Relaxed surfaces of PdGe23N32 (R-3m)

Miller indices refer to the conventional cell with roughly a = 11.6 Å, c = 14.2 Å. A slab's termination, or an adsorbate's site, needn't be the most stable one. Unless it was free, the lattice is the bulk crystal's, which may come from another functional.

A (10-11) slab (46 Ge, 64 N and 2 Pd atoms), relaxed in r2SCAN with the first 46 atoms held:
112
Lattice="8.2283 0 0 -0.0008 8.2283 0 0 0 29.7823" pbc="T T F"
N 6.185 0.083 11.404
N 8.145 2.044 11.404
N 2.128 4.179 11.389
N 4.048 6.1 11.389
Ge 3.091 1.036 12.357
Ge 7.192 5.137 12.357
N 6.232 1.997 13.317
N 4.045 4.183 13.313
N 2.123 6.104 13.313
Ge 6.164 0.005 13.386
N 8.145 0.083 13.365
N 1.99 2.126 13.447
Ge 8.224 2.065 13.386
Ge 2.057 4.115 13.38
Ge 4.113 6.171 13.38
N 6.102 6.238 13.447
N 0.065 4.051 13.451
N 4.177 8.163 13.451
Ge 5.139 3.089 14.41
Ge 1.033 7.194 14.414
Ge 4.113 0.001 15.436
N 0.065 2.13 15.372
Ge 2.057 2.06 15.436
N 1.99 4.048 15.368
Ge 8.227 4.115 15.436
N 4.18 6.238 15.368
Ge 6.168 6.171 15.436
N 6.097 8.163 15.372
N 2.128 0.068 15.501
N 4.045 1.993 15.504
N 6.235 4.183 15.504
N 8.16 6.1 15.501
Ge 7.192 1.036 16.458
Ge 3.086 5.142 16.462
N 4.048 0.068 17.421
N 2.123 1.992 17.425
N 8.16 4.18 17.421
N 6.235 6.105 17.425
Ge 4.113 2.06 17.492
Ge 6.168 4.116 17.492
Ge 0.002 6.166 17.486
N 0.08 8.147 17.507
Ge 2.062 8.226 17.486
N 6.102 2.126 17.559
N 4.18 4.048 17.559
N 1.994 6.234 17.555
N 0.082 2.139 7.079
N 1.974 4.033 7.082
N 4.195 6.254 7.082
N 6.088 8.147 7.079
N 2.41 0.354 7.251
N 3.766 1.711 7.256
N 6.516 4.462 7.256
N 7.874 5.819 7.251
Ge 1.927 2.189 7.372
Ge 0.127 3.984 7.365
Ge 6.039 6.301 7.372
Ge 4.244 8.101 7.365
Ge 7.193 1.036 8.085
Ge 3.086 5.142 8.09
Ge 2.081 0.013 9.246
N 6.087 2.141 9.23
N 4.196 4.032 9.23
Ge 8.214 6.147 9.246
N 1.978 6.25 9.226
N 0.095 8.133 9.186
N 4.078 0.04 9.281
N 2.095 2.017 9.289
Ge 4.097 2.041 9.251
Ge 6.187 4.131 9.251
N 8.188 4.15 9.281
N 6.21 6.133 9.289
Ge 1.033 3.092 10.348
Ge 5.135 7.195 10.348
N 4.183 2.135 11.243
N 6.093 4.046 11.243
N 0.089 6.188 11.228
N 2.04 8.138 11.228
Ge 6.165 2.063 11.306
Ge 4.114 4.114 11.303
Ge 2.064 6.164 11.3
Pd 0.001 8.226 11.298
Ge 1.033 3.093 18.487
Ge 5.135 7.196 18.487
N 4.176 2.131 19.51
N 6.097 4.052 19.51
N 0.079 6.188 19.494
Ge 2.052 6.176 19.548
N 2.04 8.148 19.494
Pd 8.225 0.003 19.559
N 6.182 0.09 19.581
N 8.138 2.047 19.581
Ge 6.153 2.075 19.558
Ge 4.119 4.109 19.551
N 2.126 4.183 19.564
N 4.045 6.102 19.564
Ge 3.094 1.031 20.669
Ge 7.197 5.134 20.669
Ge 0.063 2.121 21.485
Ge 2 4.052 21.472
Ge 4.175 6.228 21.472
Ge 6.107 8.165 21.485
N 8.132 0.097 21.639
N 6.264 1.964 21.575
N 4.017 4.211 21.567
N 2.155 6.073 21.574
N 1.97 2.149 21.706
N 0.095 4.023 21.726
N 6.078 6.258 21.706
N 4.204 8.133 21.726
Ge 5.144 3.084 22.729
Ge 1.047 7.18 22.744

A (01-12) slab (46 Ge, 64 N and 2 Pd atoms), relaxed in r2SCAN:
112
Lattice="8.2283 0 0 0 11.6361 0 0 0 26.1087" pbc="T T F"
N 6.273 0.063 7.016
N 1.692 0.034 7.231
N 2.313 8.574 7.307
Ge 7.999 11.61 7.438
N 5.894 7.644 7.485
Ge 4.213 8.532 7.558
Ge 2.065 10.169 8.327
Ge 5.216 0.051 8.488
N 0.154 1.462 8.649
N 4.033 1.502 8.574
N 4.001 4.463 8.605
N 0.015 10.088 8.58
N 4.098 10.125 8.599
Ge 2.185 1.248 8.669
N 0.251 4.458 8.659
Ge 7.111 8.53 8.686
Ge 5.06 6.038 8.763
N 0.114 7.209 8.781
Ge 1.913 7.508 8.891
Ge 7.529 2.993 8.98
Ge 2.152 4.455 8.999
N 3.825 7.348 8.971
Ge 4.212 2.87 9.861
N 2.208 2.879 9.97
N 2.064 11.575 10.01
N 6.126 2.977 10.144
N 1.939 5.877 10.147
Ge 8.183 5.875 10.062
Pd 0.021 11.588 10.13
N 6.204 0.023 10.233
N 6.239 5.851 10.217
N 2.1 8.822 10.205
N 6.041 8.74 10.299
Ge 4.023 8.808 10.298
N 4.2 1.594 11.504
N 4.185 4.31 11.528
Ge 3.099 0.039 11.572
N 8.167 1.39 11.584
Ge 6.156 1.451 11.566
Ge 1.049 2.936 11.57
Ge 6.138 4.415 11.586
N 8.149 4.479 11.554
N 8.134 7.21 11.644
Ge 6.149 10.22 11.59
Ge 3.116 5.865 11.657
Ge 6.162 7.327 11.655
N 4.178 7.412 11.714
Ge 1.01 8.749 11.682
N 4.18 10.139 11.676
N 8.124 10.277 11.673
Ge 4.09 2.941 12.921
N 6.108 2.934 12.874
N 6.238 0.037 12.953
Ge 0.006 5.842 13.028
N 6.233 5.845 12.971
N 6.094 8.771 13.025
N 1.992 0.027 13.138
Ge 8.218 0.024 13.081
N 2.13 2.953 13.083
N 1.987 5.855 13.156
N 2.116 8.752 13.235
Ge 4.135 8.759 13.187
N 4.047 1.594 14.395
Ge 7.214 2.931 14.427
N 4.045 4.321 14.432
N 0.101 4.459 14.436
Ge 5.108 0.047 14.451
N 0.09 1.392 14.465
Ge 2.063 1.509 14.454
Ge 2.076 4.402 14.519
Ge 5.125 5.857 14.537
N 0.058 7.208 14.525
Ge 2.069 7.269 14.543
Ge 7.175 8.754 14.538
Ge 2.086 10.233 14.522
N 4.025 7.412 14.605
N 4.04 10.128 14.581
N 0.076 10.297 14.555
N 2.183 2.922 15.81
Ge 4.202 2.99 15.811
N 1.985 0.033 15.892
N 6.125 3.004 15.904
N 2.021 5.841 15.876
Ge 0.042 0.057 16.046
N 6.286 0.059 15.962
Pd 8.203 5.77 15.978
N 2.098 8.795 15.964
N 6.161 5.757 16.099
N 6.017 8.697 16.138
Ge 4.012 8.688 16.248
N 4.399 1.53 17.137
Ge 0.696 8.811 17.128
Ge 6.072 10.273 17.11
Ge 6.312 1.69 17.217
Ge 3.164 0.22 17.345
N 8.11 1.391 17.328
Ge 1.114 2.712 17.423
Ge 6.04 7.066 17.44
N 4.126 4.307 17.51
N 8.209 4.27 17.529
N 4.191 7.321 17.535
N 8.07 7.28 17.46
N 4.223 10.281 17.504
N 7.973 10.277 17.45
Ge 3.008 5.869 17.621
Ge 6.16 4.351 17.782
N 2.331 1.826 18.624
Ge 4.012 2.714 18.551
Ge 0.225 5.792 18.67
N 5.912 2.756 18.802
N 6.532 5.852 18.877
N 1.952 5.881 19.092

A (10-11) slab (46 Ge, 64 N and 2 Pd atoms), relaxed in r2SCAN with the first 46 atoms held:
112
Lattice="8.2283 0 0 -0.0008 8.2283 0 0 0 29.7779" pbc="T T F"
N 1.99 2.126 11.394
N 0.065 4.051 11.398
N 6.102 6.238 11.394
N 4.177 8.163 11.398
Ge 5.139 3.089 12.357
Ge 1.033 7.194 12.361
N 0.065 2.13 13.319
N 1.99 4.048 13.316
N 4.18 6.238 13.316
N 6.097 8.163 13.319
Ge 4.113 0.001 13.383
N 2.128 0.068 13.448
Ge 2.057 2.06 13.383
Ge 8.227 4.115 13.383
N 8.16 6.1 13.448
Ge 6.168 6.171 13.383
N 4.045 1.993 13.451
N 6.235 4.183 13.451
Ge 7.192 1.036 14.405
Ge 3.086 5.142 14.41
N 4.048 0.068 15.368
N 2.123 1.992 15.373
Ge 4.113 2.06 15.439
Ge 6.168 4.116 15.439
N 8.16 4.18 15.368
N 6.235 6.105 15.373
Ge 0.002 6.166 15.434
Ge 2.062 8.226 15.434
N 6.102 2.126 15.507
N 4.18 4.048 15.506
N 1.994 6.234 15.502
N 0.08 8.147 15.454
Ge 1.033 3.094 16.463
Ge 5.134 7.195 16.463
N 4.177 2.131 17.431
N 6.097 4.051 17.431
N 0.08 6.187 17.415
N 2.041 8.148 17.415
Pd 8.227 0.002 17.498
Ge 6.163 2.065 17.501
Ge 4.112 4.116 17.498
Ge 2.062 6.166 17.494
N 6.184 0.084 17.58
N 8.144 2.045 17.58
N 2.127 4.18 17.564
N 4.048 6.101 17.564
N 4.044 0.081 7.079
N 2.141 1.965 7.099
N 8.147 4.184 7.079
N 6.263 6.088 7.099
N 1.721 6.506 7.224
N 0.352 7.875 7.211
N 5.821 2.407 7.267
N 4.463 3.765 7.265
Ge 2.2 0.114 7.359
Ge 3.987 1.926 7.383
Ge 6.302 4.241 7.383
Ge 8.113 6.028 7.359
Ge 1.033 3.085 8.097
Ge 5.142 7.195 8.097
N 2.149 4.188 9.236
N 4.04 6.079 9.236
Pd 0.03 8.197 9.243
N 6.201 0.09 9.267
N 8.138 2.028 9.267
N 4.152 2.098 9.298
Ge 6.151 2.077 9.267
Ge 4.135 4.093 9.262
N 6.13 4.076 9.298
N 0.08 6.157 9.274
Ge 2.058 6.169 9.252
N 2.07 8.148 9.274
Ge 3.089 1.032 10.365
Ge 7.196 5.14 10.365
N 4.041 4.187 11.249
N 2.131 6.097 11.25
Ge 6.162 0.006 11.307
N 8.134 0.095 11.298
N 6.234 1.994 11.255
Ge 8.222 2.066 11.307
Ge 2.059 4.115 11.312
Ge 4.112 6.169 11.312
Ge 3.09 1.036 18.505
Ge 7.192 5.138 18.505
N 6.232 1.996 19.519
N 4.045 4.183 19.515
N 2.123 6.105 19.516
Ge 6.17 0.013 19.565
N 8.146 0.083 19.565
N 1.988 2.126 19.572
Ge 8.215 2.058 19.565
N 0.065 4.051 19.578
Ge 2.064 4.124 19.56
Ge 4.104 6.164 19.56
N 6.102 6.24 19.572
N 4.176 8.163 19.578
Ge 5.14 3.088 20.668
Ge 1.033 7.194 20.677
Ge 4.051 0.061 21.485
Ge 2.117 1.998 21.479
Ge 8.167 4.177 21.485
Ge 6.229 6.111 21.479
N 0.094 2.157 21.581
N 1.963 4.02 21.573
N 4.208 6.265 21.573
N 6.07 8.134 21.581
N 2.149 0.093 21.723
N 4.021 1.968 21.719
N 6.26 4.207 21.719
N 8.135 6.079 21.723
Ge 7.199 1.029 22.736
Ge 3.098 5.13 22.731

A (11-20) slab (46 Ge, 64 N and 2 Pd atoms), relaxed in r2SCAN with the first 56 atoms held:
112
Lattice="8.2283 0 0 0.0015 11.6372 0 0 0 24.5581" pbc="T T F"
N 4.179 4.36 10.047
N 4.051 7.277 10.047
Ge 2.059 1.454 10.147
N 4.047 1.453 10.051
Ge 6.165 4.357 10.143
Ge 2.065 7.281 10.143
N 4.183 10.184 10.051
Ge 6.171 10.184 10.147
N 0.067 1.449 10.242
N 8.147 4.316 10.214
N 0.083 7.322 10.214
N 8.163 10.188 10.242
Ge 0 0 11.6
N 1.992 0.096 11.6
Ge 5.141 1.451 11.6
N 1.991 2.814 11.6
Ge 8.225 2.9 11.6
N 6.233 2.996 11.6
Ge 3.093 4.355 11.6
N 6.186 5.702 11.6
Pd 0.001 5.819 11.6
N 2.044 5.935 11.6
Ge 5.137 7.282 11.6
N 1.997 8.641 11.6
Ge 0.005 8.737 11.6
N 6.239 8.824 11.6
Ge 3.089 10.186 11.6
N 6.238 11.541 11.6
N 0.067 1.449 12.958
N 8.147 4.316 12.986
N 0.083 7.322 12.986
N 8.163 10.188 12.958
Ge 2.059 1.454 13.054
N 4.047 1.453 13.149
Ge 6.165 4.357 13.057
Ge 2.065 7.281 13.057
N 4.183 10.184 13.149
Ge 6.171 10.184 13.054
N 4.179 4.36 13.153
N 4.051 7.277 13.153
Ge 4.114 0 14.507
N 2.125 0.095 14.508
Ge 7.194 1.455 14.5
N 2.13 2.817 14.508
Ge 4.115 2.909 14.509
N 6.1 3.002 14.511
Ge 1.036 4.364 14.518
N 6.104 5.724 14.51
Ge 4.115 5.819 14.511
N 2.126 5.913 14.51
Ge 7.194 7.273 14.518
N 2.13 8.635 14.511
Ge 4.115 8.728 14.509
N 6.1 8.821 14.508
Ge 1.036 10.183 14.5
N 6.105 11.542 14.508
N 0.045 2.17 7.119
N 8.183 3.637 7.108
N 0.046 8 7.108
N 8.185 9.467 7.119
N 3.813 1.496 7.305
N 4.415 4.319 7.303
N 3.815 7.318 7.303
N 4.417 10.142 7.305
Ge 1.925 1.607 7.404
Ge 6.303 4.205 7.401
Ge 1.927 7.432 7.401
Ge 6.305 10.031 7.404
Ge 4.114 0 8.466
N 1.934 0.08 8.546
N 6.294 5.739 8.537
Ge 4.115 5.819 8.457
N 1.936 5.898 8.537
N 6.296 11.557 8.546
Ge 4.112 2.907 8.628
Ge 4.117 8.73 8.628
Ge 7.279 1.49 8.68
Ge 0.955 4.327 8.663
Ge 7.275 7.31 8.663
Ge 0.951 10.147 8.68
N 2.122 2.906 8.756
N 6.105 2.906 8.754
N 2.125 8.731 8.754
N 6.108 8.731 8.756
N 4.048 1.476 15.9
N 4.157 4.372 15.907
N 4.073 7.265 15.907
N 4.181 10.161 15.9
N 0.113 1.458 15.966
N 8.095 4.351 15.984
N 0.135 7.286 15.984
N 8.117 10.179 15.966
Ge 2.082 1.432 16.099
Ge 6.077 4.396 16.099
Ge 2.153 7.241 16.099
Ge 6.148 10.205 16.099
Ge 5.448 1.448 17.103
Ge 8.203 2.837 17.137
Ge 0.001 5.819 17.109
Ge 0.027 8.8 17.137
Ge 2.782 10.189 17.103
N 1.82 2.883 17.444
N 6.41 8.754 17.444
N 2.022 0.087 17.483
N 6.34 2.973 17.454
Ge 2.912 4.394 17.485
N 6.431 5.753 17.476
N 1.799 5.885 17.476
Ge 5.318 7.243 17.485
N 1.889 8.664 17.454
N 6.208 11.55 17.483
Pd 0 0 17.638

A (21-31) slab (69 Ge, 96 N and 3 Pd atoms), relaxed in r2SCAN with the first 60 atoms held:
168
Lattice="8.2283 0 0 0.0023 18.3998 0 0 0 26.3567" pbc="T T F"
Ge 7.194 7.817 11.317
Ge 3.094 17.011 11.306
N 4.182 4.631 11.68
N 2.13 9.111 11.741
N 0.068 13.825 11.675
N 6.188 18.289 11.732
Pd 0 0 11.768
N 2.043 0.11 11.805
Ge 6.17 4.601 11.77
Ge 4.115 9.2 11.768
N 6.1 9.288 11.796
Ge 2.06 13.799 11.767
N 8.162 4.575 11.862
N 4.048 13.769 11.857
Ge 5.136 1.389 12.231
Ge 1.036 10.583 12.22
N 4.047 7.388 12.599
N 8.148 16.536 12.608
N 1.996 2.677 12.661
Ge 0.004 2.769 12.691
N 6.238 2.851 12.719
Ge 2.059 7.359 12.689
N 6.105 11.87 12.657
Ge 4.116 11.961 12.686
N 2.126 12.05 12.717
Ge 6.167 16.552 12.688
N 0.068 7.324 12.778
N 4.181 16.525 12.78
Ge 3.088 4.143 13.149
Ge 7.195 13.343 13.14
N 4.18 10.147 13.514
Ge 2.064 0.926 13.613
N 0.083 0.987 13.559
N 6.238 5.429 13.578
Ge 0.001 5.52 13.608
N 1.992 5.611 13.639
Ge 6.166 10.114 13.604
N 2.131 14.632 13.578
Ge 4.116 14.72 13.608
N 6.101 14.807 13.639
N 4.05 0.893 13.703
N 8.147 10.053 13.658
Ge 5.141 6.897 14.067
Ge 1.037 16.097 14.077
N 8.162 3.716 14.438
N 4.051 12.915 14.436
Ge 6.17 3.681 14.528
N 1.992 8.189 14.498
Ge 8.226 8.271 14.525
Ge 2.066 12.888 14.528
N 6.106 17.39 14.499
Ge 4.116 17.479 14.53
N 4.182 3.652 14.618
N 6.234 8.363 14.556
N 0.084 12.904 14.608
N 2.127 17.569 14.559
Ge 7.194 0.457 14.997
Ge 3.093 9.651 14.985
N 0.068 6.466 15.355
N 4.184 15.671 15.359
Ge 4.072 13.546 7.046
N 6.043 13.589 7.086
Ge 6.89 14.952 7.842
N 4.243 11.867 7.935
N 2.356 16.344 7.924
N 6.266 7.306 7.961
N 5.997 16.519 8.03
Pd 0.363 7.285 8.158
N 8.028 11.828 8.197
Ge 6.134 11.985 8.177
Ge 1.144 17.974 8.166
Ge 4.156 16.315 8.33
Ge 5.319 8.585 8.691
N 5.979 0.843 8.943
N 2.328 0.945 8.944
N 8.139 5.56 8.901
N 1.955 9.973 8.946
Ge 6.187 5.745 9.027
N 6.245 10.136 8.99
N 4.047 14.602 8.983
N 0.084 14.676 9.006
Ge 2.089 14.812 9.044
N 4.298 5.459 9.1
Ge 0.072 10.211 9.095
Ge 4.107 0.809 9.29
Ge 3.101 11.435 9.336
Ge 6.904 2.169 9.716
Ge 0.023 12.845 9.844
N 1.982 12.969 9.842
Ge 6.293 17.455 9.785
N 2.114 3.642 9.915
N 6.098 3.757 9.866
N 0.095 8.366 9.864
N 6.239 12.786 9.949
N 4.267 17.431 9.868
Ge 3.974 3.849 9.981
N 4.02 8.235 10.006
Ge 2.036 8.379 9.959
N 8.184 17.394 9.972
Ge 1.029 5.059 10.35
Ge 5.156 14.215 10.45
Ge 2.011 1.9 10.67
N 4.045 1.947 10.758
Ge 4.095 6.438 10.781
N 2.116 6.557 10.845
N 8.159 11.058 10.81
N 1.993 15.547 10.811
N 0.062 1.836 10.872
N 6.119 6.383 10.857
N 4.179 10.995 10.913
Ge 6.162 11.043 10.861
Ge 8.212 15.641 10.863
N 6.241 15.702 10.856
N 2.11 1.772 15.427
Ge 4.093 1.83 15.449
N 6.086 1.92 15.428
Ge 2.033 6.308 15.352
N 6.134 10.928 15.422
Ge 6.252 15.692 15.419
N 3.997 6.385 15.499
Pd 8.153 11.074 15.458
N 2.123 11.164 15.547
N 8.21 15.625 15.575
Ge 5.222 12.52 15.874
Ge 0.932 3.165 15.954
N 6.285 13.953 16.243
N 4.012 0.059 16.278
Ge 6.074 9.109 16.335
Ge 2.027 18.366 16.318
N 6.083 4.497 16.401
Ge 4.164 4.622 16.409
N 1.971 13.645 16.448
N 0.064 18.319 16.44
N 2.026 4.694 16.491
N 4.139 9.104 16.486
Ge 8.228 13.798 16.494
N 7.988 9.354 16.552
Ge 3.121 15.107 16.829
Ge 7.231 5.986 17.006
Ge 4.309 7.341 17.144
Ge 6.261 2.605 17.212
N 4.239 2.836 17.225
N 7.921 12.008 17.203
N 6.101 7.481 17.305
Ge 2.578 11.986 17.308
N 8.122 2.685 17.404
N 2.045 16.538 17.357
N 6.129 16.522 17.373
N 4.319 12.625 17.544
Ge 8.23 16.476 17.557
Ge 0.443 10.533 17.91
Ge 5.055 18.02 17.933
N 4.242 14.024 18.045
Ge 6.038 14.726 17.971
N 1.975 0.912 18.131
Ge 8.159 0.853 18.117
N 3.835 5.871 18.106
N 6.268 1.036 18.243
N 7.916 14.692 18.19
Ge 2.253 5.051 18.389
Ge 2.979 2.356 18.501
N 2.069 10.774 18.565
N 0.753 6.371 18.754
Ge 2.263 17.609 18.955
N 0.342 17.61 19.094
N 2.167 3.611 19.407
N 0.656 7.299 19.398
N 4.008 17.682 19.384
